Relaxed surfaces of MnCoSb2 (P-3m1)

Miller indices refer to the conventional cell with roughly a = 4.0 Å, c = 5.5 Å. A slab's termination, or an adsorbate's site, needn't be the most stable one. Unless it was free, the lattice is the bulk crystal's, which may come from another functional.

A (10-12) slab (5 Co, 5 Mn and 10 Sb atoms, net moment 22.2 μB), relaxed in r2SCAN:
20
Lattice="4.0606 0 0 0 8.8177 0 0 0 23.1971" pbc="T T F"
Sb 2.03 8.701 7.059
Sb 2.03 3.204 7.39
Co 0 1.545 7.481
Mn 2.03 5.985 7.467
Sb 0 6.001 9.3
Mn 0 3.212 9.374
Co 2.03 7.628 9.546
Sb 0 0.395 9.686
Sb 2.03 3.17 11.317
Mn 2.03 0.403 11.599
Co 0 4.812 11.599
Sb 2.03 6.454 11.88
Sb 0 0.411 13.512
Co 2.03 1.996 13.651
Mn 0 6.411 13.823
Sb 0 3.623 13.897
Mn 2.03 3.639 15.73
Co 0 8.079 15.716
Sb 2.03 6.419 15.807
Sb 2.03 0.923 16.138

A (10-11) slab (8 Co, 8 Mn and 16 Sb atoms, net moment 35.9 μB), relaxed in r2SCAN:
32
Lattice="6.6914 0 0 -2.4642 7.7384 0 0 0 26.0134" pbc="T T F"
Mn 4.108 7.707 7.578
Sb 1.638 6.922 8.142
Sb 2.9 3.049 8.195
Co 2.07 0.653 8.703
Co 0.926 4.565 8.797
Sb -0.087 2.259 8.919
Sb -1.281 5.803 8.883
Mn 4.206 1.335 10.007
Mn 2.987 5.216 10.031
Sb 1.746 0.557 11.19
Sb 0.591 4.447 11.3
Co -1.578 5.875 11.534
Co -0.355 2.028 11.551
Sb 4.177 3.454 11.862
Sb 2.943 7.335 11.86
Mn 1.785 2.638 13.007
Mn 0.509 6.616 13.006
Sb 6.042 1.919 14.153
Sb 4.809 5.8 14.151
Co 3.872 3.379 14.48
Co 2.649 7.225 14.462
Sb 1.703 4.806 14.713
Sb 3.012 0.958 14.824
Mn 0.552 0.18 16.007
Mn -0.693 4.038 15.982
Sb 3.575 3.45 17.13
Sb 2.381 6.995 17.095
Co 1.368 4.688 17.217
Co 2.688 0.862 17.311
Sb -0.606 6.205 17.819
Sb 0.656 2.332 17.871
Mn 4.878 1.547 18.435

A (20-21) slab (14 Co, 14 Mn and 28 Sb atoms, net moment 62.5 μB), relaxed in r2SCAN:
56
Lattice="8.1212 0 0 2.0303 11.2031 0 0 0 25.966" pbc="T T F"
Sb 2.01 3.947 7.239
Sb 6.112 3.937 7.234
Mn 8.121 0.028 7.634
Co 8.123 2.561 8.115
Co 4.061 2.698 8.168
Sb 2.187 1.086 8.682
Sb 5.935 1.087 8.689
Sb 2.034 8.811 8.742
Mn 8.116 4.993 8.817
Mn 4.067 5.057 8.772
Sb 6.087 8.88 8.815
Co 4.053 7.581 9.716
Co 8.13 7.57 9.703
Sb 6.09 6.101 10.348
Sb 2.032 6.043 10.366
Mn 4.047 10.072 10.387
Mn 8.134 10.066 10.382
Sb 8.123 2.818 10.611
Sb 4.059 2.925 10.68
Co 2.043 1.417 11.328
Co 6.079 1.421 11.332
Sb 2.029 11.139 12.04
Sb 6.092 11.139 12.032
Mn 2.001 3.941 12.187
Mn 6.121 3.958 12.168
Sb 8.124 7.933 12.248
Sb 4.059 7.944 12.262
Co 2.031 6.466 12.981
Co 6.09 6.475 12.985
Sb 4.063 4.997 13.704
Sb 8.119 5.008 13.718
Mn 2 8.983 13.798
Mn 6.12 9 13.779
Sb 2.029 1.802 13.934
Sb 6.092 1.803 13.926
Co 4.048 0.321 14.638
Co 8.134 0.317 14.634
Sb 4.063 10.016 15.286
Sb 8.119 10.123 15.355
Mn 4.074 2.869 15.579
Mn 8.108 2.875 15.584
Sb 2.031 6.84 15.618
Sb 6.09 6.898 15.6
Co 4.069 5.36 16.25
Co 8.112 5.371 16.263
Mn 8.127 7.948 17.149
Sb 2.035 4.062 17.151
Sb 6.087 4.13 17.224
Mn 4.054 7.885 17.194
Sb 0.156 0.651 17.277
Sb 3.903 0.652 17.284
Co 4.061 10.243 17.798
Co 8.119 10.38 17.851
Mn 6.091 1.71 18.332
Sb 2.01 9.004 18.732
Sb 6.111 8.995 18.727
